Relaxed structures: Cmce P(010) on P42/mnm SnO2(110)

6 cells of P(010) on 4 of SnO2(110), with [100] along [1-10]; the film is strained by +2.2% and −4.7% in the plane and −0.6% along its normal. The learned potential PET-MAD placed the film on the substrate, for up to three pairs of terminations. DFT then relaxed up to 6 Å on each side of the interface, with the rest of the substrate held and the rest of the film rigid, and the same atoms of each slab alone.

The interface (O96P120Sn48), relaxed in r2SCAN+rVV10:
264
Lattice="0 6.7203 0 -12.8193 0 0 0 0 60.48" pbc="T T F"
O -9.616 0 7.739
O -6.411 0 7.739
O -3.206 0 7.739
O -0.001 0 7.739
O -11.217 2.111 8.912
O -8.012 2.111 8.912
O -4.807 2.111 8.912
O -1.602 2.111 8.912
O -11.218 4.6 8.909
O -8.013 4.6 8.909
O -4.808 4.6 8.909
O -1.603 4.6 8.909
Sn -11.217 6.716 8.904
Sn -8.012 6.716 8.904
Sn -4.808 6.716 8.904
Sn -1.603 6.716 8.904
Sn -9.616 3.356 9.175
Sn -6.411 3.356 9.175
Sn -3.206 3.356 9.175
Sn -0.001 3.356 9.175
O -12.818 6.716 10.352
O -9.613 6.716 10.352
O -6.408 6.716 10.352
O -3.203 6.716 10.352
O -9.615 3.359 11.168
O -6.41 3.359 11.168
O -3.205 3.359 11.168
O 0 3.359 11.168
O -11.217 1.313 12.445
O -8.012 1.313 12.445
O -4.807 1.313 12.445
O -1.602 1.313 12.445
O -11.217 5.403 12.446
O -8.012 5.403 12.446
O -4.807 5.403 12.446
O -1.603 5.403 12.446
Sn -9.615 6.718 12.398
Sn -6.41 6.718 12.398
Sn -3.205 6.718 12.398
Sn 0 6.718 12.398
Sn -11.217 3.358 12.487
Sn -8.012 3.358 12.487
Sn -4.808 3.358 12.487
Sn -1.603 3.358 12.487
O -9.614 3.36 13.744
O -6.41 3.36 13.744
O -3.205 3.36 13.744
O 0 3.36 13.744
O -9.614 0 14.492
O -6.41 0 14.492
O -3.205 0 14.492
O 0 0 14.492
Sn -11.217 0 15.798
Sn -8.012 0 15.798
Sn -4.807 0 15.798
Sn -1.602 0 15.798
O -11.217 2.054 15.798
O -8.012 2.054 15.798
O -4.807 2.054 15.798
O -1.602 2.054 15.798
Sn -9.614 3.36 15.798
Sn -6.41 3.36 15.798
Sn -3.205 3.36 15.798
Sn 0 3.36 15.798
O -11.217 4.666 15.798
O -8.012 4.666 15.798
O -4.807 4.666 15.798
O -1.602 4.666 15.798
O -9.614 0 17.104
O -6.41 0 17.104
O -3.205 0 17.104
O 0 0 17.104
O -9.614 3.36 17.852
O -6.41 3.36 17.852
O -3.205 3.36 17.852
O 0 3.36 17.852
Sn -9.614 0 19.158
Sn -6.41 0 19.158
Sn -3.205 0 19.158
Sn 0 0 19.158
O -11.217 1.306 19.158
O -8.012 1.306 19.158
O -4.807 1.306 19.158
O -1.602 1.306 19.158
Sn -11.217 3.36 19.158
Sn -8.012 3.36 19.158
Sn -4.807 3.36 19.158
Sn -1.602 3.36 19.158
O -11.217 5.414 19.158
O -8.012 5.414 19.158
O -4.807 5.414 19.158
O -1.602 5.414 19.158
O -9.614 3.36 20.464
O -6.41 3.36 20.464
O -3.205 3.36 20.464
O 0 3.36 20.464
O -9.614 0 21.212
O -6.41 0 21.212
O -3.205 0 21.212
O 0 0 21.212
Sn -11.204 0 22.524
Sn -8.028 0 22.525
Sn -4.811 0 22.477
Sn -1.598 0 22.468
O -11.22 2.046 22.509
O -1.605 2.045 22.494
Sn -9.629 3.36 22.512
Sn -6.406 3.36 22.531
Sn -3.193 3.36 22.504
Sn -0.005 3.36 22.525
O -11.22 4.674 22.509
O -1.605 4.675 22.494
O -8.001 2.059 22.573
O -4.815 2.055 22.553
O -8.001 4.662 22.573
O -4.815 4.665 22.553
O -6.397 -0.001 23.814
O -3.21 0 23.799
O -0.022 0 23.797
O -9.603 0 23.891
O -9.676 3.36 24.548
O -3.159 3.36 24.532
O -0.031 3.36 24.563
O -6.383 3.361 24.698
Sn -6.39 0 25.823
Sn -3.197 0 25.799
Sn -0.024 0 25.797
Sn -8.109 3.36 25.84
Sn -4.71 3.36 25.87
Sn -9.636 0 26.018
O -11.294 1.29 25.988
O -4.795 1.283 26.01
O -1.625 1.27 26.013
Sn -11.281 3.36 25.969
Sn -1.594 3.36 25.965
O -11.294 5.43 25.988
O -4.795 5.437 26.009
O -1.625 5.45 26.013
O -7.904 1.326 26.062
O -7.903 5.394 26.062
O -9.616 3.36 27.141
O -3.212 3.36 27.138
O -0.038 3.36 27.197
O -6.082 3.359 27.649
P -5.448 3.359 29.078
P -4.088 1.587 29.23
P -4.088 5.131 29.231
P -5.664 6.719 29.244
P -9.997 0.001 29.286
P -8.555 1.693 29.333
P -8.555 5.03 29.333
P -1.25 0.001 29.502
P -12.624 1.675 29.523
P -10.039 3.361 29.471
P -1.256 3.36 29.491
P -12.625 5.047 29.524
P -6.378 3.361 31.155
P -6.335 0.001 31.39
P -7.794 1.681 31.422
P -3.579 1.695 31.444
P -7.794 5.041 31.422
P -3.58 5.023 31.445
P -10.548 -0.001 31.54
P -2.099 3.36 31.575
P -2.132 6.719 31.567
P -11.992 1.669 31.674
P -10.529 3.359 31.671
P -11.992 5.049 31.674
P -8.563 0 34.714
P -4.29 0 34.714
P -0.017 0 34.714
P -10.015 1.679 34.725
P -5.742 1.679 34.725
P -1.469 1.679 34.725
P -8.563 3.36 34.714
P -4.29 3.36 34.714
P -0.017 3.36 34.714
P -10.015 5.039 34.725
P -5.742 5.039 34.725
P -1.469 5.039 34.725
P -12.151 3.359 36.847
P -7.878 3.359 36.847
P -3.605 3.359 36.847
P -12.151 6.719 36.847
P -7.878 6.719 36.847
P -3.605 6.719 36.847
P -10.7 1.682 36.858
P -6.427 1.682 36.858
P -2.154 1.682 36.858
P -10.7 5.042 36.858
P -6.427 5.042 36.858
P -2.154 5.042 36.858
P -8.563 1.68 40.011
P -4.29 1.68 40.011
P -0.017 1.68 40.011
P -10.015 3.359 40.022
P -5.742 3.359 40.022
P -1.469 3.359 40.022
P -8.563 5.04 40.011
P -4.29 5.04 40.011
P -0.017 5.04 40.011
P -10.015 6.719 40.022
P -5.742 6.719 40.022
P -1.469 6.719 40.022
P -12.151 1.679 42.144
P -7.878 1.679 42.144
P -3.605 1.679 42.144
P -12.151 5.039 42.144
P -7.878 5.039 42.144
P -3.605 5.039 42.144
P -10.7 0.002 42.155
P -6.427 0.002 42.155
P -2.154 0.002 42.155
P -10.7 3.362 42.155
P -6.427 3.362 42.155
P -2.154 3.362 42.155
P -8.563 0 45.308
P -4.29 0 45.308
P -0.017 0 45.308
P -10.015 1.679 45.319
P -5.742 1.679 45.319
P -1.469 1.679 45.319
P -8.563 3.36 45.308
P -4.29 3.36 45.308
P -0.017 3.36 45.308
P -10.015 5.039 45.319
P -5.742 5.039 45.319
P -1.469 5.039 45.319
P -12.151 3.359 47.441
P -7.878 3.359 47.441
P -3.605 3.359 47.441
P -12.151 6.719 47.441
P -7.878 6.719 47.441
P -3.605 6.719 47.441
P -10.7 1.682 47.452
P -6.427 1.682 47.452
P -2.154 1.682 47.452
P -10.7 5.042 47.452
P -6.427 5.042 47.452
P -2.154 5.042 47.452
P -10.044 0.002 50.597
P -5.771 0.002 50.597
P -1.498 0.002 50.597
P -8.597 1.682 50.584
P -4.324 1.682 50.584
P -0.05 1.682 50.584
P -10.044 3.362 50.597
P -5.771 3.362 50.597
P -1.498 3.362 50.597
P -8.597 5.042 50.584
P -4.324 5.042 50.584
P -0.05 5.042 50.584
P -10.737 0.009 52.711
P -6.464 0.009 52.711
P -2.19 0.009 52.711
P -12.181 1.687 52.699
P -7.908 1.687 52.699
P -3.635 1.687 52.699
P -10.737 3.369 52.711
P -6.464 3.369 52.711
P -2.19 3.369 52.711
P -12.181 5.047 52.699
P -7.908 5.047 52.699
P -3.635 5.047 52.699

The strained slab of Cmce P(010) alone (P120), relaxed in r2SCAN+rVV10:
120
Lattice="0 6.7203 0 -12.8193 0 0 0 0 38.4" pbc="T T F"
P -8.67 1.677 7.538
P -4.397 1.678 7.538
P -0.123 1.677 7.537
P -10.121 3.357 7.543
P -5.849 3.357 7.543
P -1.574 3.357 7.543
P -8.669 5.037 7.538
P -4.397 5.037 7.538
P -0.123 5.038 7.538
P -10.121 6.717 7.543
P -5.847 6.718 7.543
P -1.575 6.717 7.543
P -12.261 1.676 9.675
P -7.987 1.677 9.676
P -3.714 1.678 9.676
P -10.802 3.357 9.681
P -6.529 3.357 9.681
P -2.255 3.358 9.681
P -12.261 5.037 9.675
P -7.987 5.037 9.676
P -3.715 5.037 9.676
P -10.802 6.717 9.681
P -6.529 6.717 9.681
P -2.256 6.718 9.681
P -10.086 1.673 12.843
P -5.813 1.673 12.843
P -1.54 1.673 12.843
P -8.634 3.354 12.832
P -4.361 3.354 12.832
P -0.088 3.354 12.832
P -10.086 5.033 12.843
P -5.813 5.033 12.843
P -1.54 5.033 12.843
P -8.634 6.714 12.832
P -4.361 6.714 12.832
P -0.088 6.714 12.832
P -10.771 1.676 14.977
P -6.498 1.676 14.977
P -2.225 1.676 14.977
P -12.222 3.353 14.965
P -7.949 3.353 14.965
P -3.676 3.353 14.965
P -10.771 5.036 14.977
P -6.498 5.036 14.977
P -2.225 5.036 14.977
P -12.222 6.713 14.965
P -7.949 6.713 14.965
P -3.676 6.713 14.965
P -8.634 1.674 18.129
P -4.361 1.674 18.129
P -0.088 1.674 18.129
P -10.086 3.353 18.14
P -5.813 3.353 18.14
P -1.54 3.353 18.14
P -8.634 5.034 18.129
P -4.361 5.034 18.129
P -0.088 5.034 18.129
P -10.086 6.713 18.14
P -5.813 6.713 18.14
P -1.54 6.713 18.14
P -12.222 1.673 20.262
P -7.949 1.673 20.262
P -3.676 1.673 20.262
P -10.771 3.356 20.274
P -6.498 3.356 20.274
P -2.225 3.356 20.274
P -12.222 5.033 20.262
P -7.949 5.033 20.262
P -3.676 5.033 20.262
P -10.771 6.716 20.274
P -6.498 6.716 20.274
P -2.225 6.716 20.274
P -10.086 1.673 23.438
P -5.813 1.673 23.438
P -1.54 1.673 23.438
P -8.634 3.354 23.426
P -4.361 3.354 23.426
P -0.088 3.354 23.426
P -10.086 5.033 23.438
P -5.813 5.033 23.438
P -1.54 5.033 23.438
P -8.634 6.714 23.426
P -4.361 6.714 23.426
P -0.088 6.714 23.426
P -10.771 1.676 25.571
P -6.498 1.676 25.571
P -2.225 1.676 25.571
P -12.222 3.353 25.559
P -7.949 3.353 25.559
P -3.676 3.353 25.559
P -10.771 5.036 25.571
P -6.498 5.036 25.571
P -2.225 5.036 25.571
P -12.222 6.713 25.559
P -7.949 6.713 25.559
P -3.676 6.713 25.559
P -8.668 1.676 28.703
P -4.394 1.676 28.703
P -0.121 1.676 28.703
P -10.115 3.356 28.716
P -5.842 3.356 28.716
P -1.569 3.356 28.716
P -8.668 5.036 28.703
P -4.394 5.036 28.703
P -0.121 5.036 28.703
P -10.115 6.716 28.716
P -5.842 6.716 28.716
P -1.569 6.716 28.716
P -10.808 0.003 30.829
P -6.535 0.003 30.829
P -2.261 0.003 30.829
P -12.252 1.681 30.817
P -7.979 1.681 30.817
P -3.706 1.681 30.817
P -10.808 3.363 30.829
P -6.535 3.363 30.829
P -2.261 3.363 30.829
P -12.252 5.041 30.817
P -7.979 5.041 30.817
P -3.706 5.041 30.817
